Computed properties of Na3LuF6 (R3)

This crystal was modelled from Na3LuCl6 (R3; itself a constructed crystal) by replacing Cl by F.

Our DFT code relaxed the cell in HSE06, with our DFT code's soft PAW datasets, plane waves to 420 eV, Gaussian smearing of 0.02 eV, and energies, forces and stresses corrected to twice the k-points along each axis by r2SCAN's change. A copy was also relaxed with r2SCAN (our DFT code) and r2SCAN+SOC (our DFT code).

Computing times, on virtual CPUs of a shared AMD EPYC server
Method | k-points | One run
HSE06 (our DFT code) | 4×4×4 | 60 s on 2 CPUs
r2SCAN (our DFT code) | 6×6×6 | 78 s on 1 CPU
MVS (VASP) | 6×6×6 | not given
r2SCAN+SOC (our DFT code) | 6×6×6 | 2 min on 2 CPUs
One run is the wall time to compute the 10-atom cell from scratch, at fixed geometry with those k-points, plus any analysis of its bands, orbitals and charges, which differs between methods. Semilocal runs correct the energies, forces and stresses of HSE06 (our DFT code) for a coarse k-mesh, and a single run's time leaves them out.

{"space_group": "R3 (No. 146, hexagonal axes)", "abc_angstrom": [5.754, 5.754, 15.257], "angles": [90, 90, 120], "sites": [["Na", "3a", 0, 0, 0.9922], ["Na", "3a", 0, 0, 0.2026], ["Na", "3a", 0, 0, 0.4884], ["F", "9b", 0.3244, 0.0297, 0.0978], ["F", "9b", 0.3244, 0.3777, 0.2722], ["Lu", "3a", 0, 0, 0.6974]]}

Na has 6 F at 2.26 to 2.42 Å; Lu has 6 F at 2.13 to 2.16 Å.

Property | Method and value
Band gap (eV) | HSE06 gives 8.53, r2SCAN gives 6.41, r2SCAN+SOC gives 5.77
Formation energy (eV/atom) | HSE06 gives −3.402, r2SCAN gives −3.518, r2SCAN+SOC gives −3.515
Volume per atom (Å³) | HSE06 gives 14.58, r2SCAN gives 14.13, r2SCAN+SOC gives 14.12
Harmonic-mean electron mass (m_e) | r2SCAN gives 0.580

In HSE06 the gap is direct. Local-orbital rev-vdW-DF2 in the program CP2K has no result, as it failed a test of convergence.

At 0 K, HSE06 finds no imaginary vibration at the zone centre.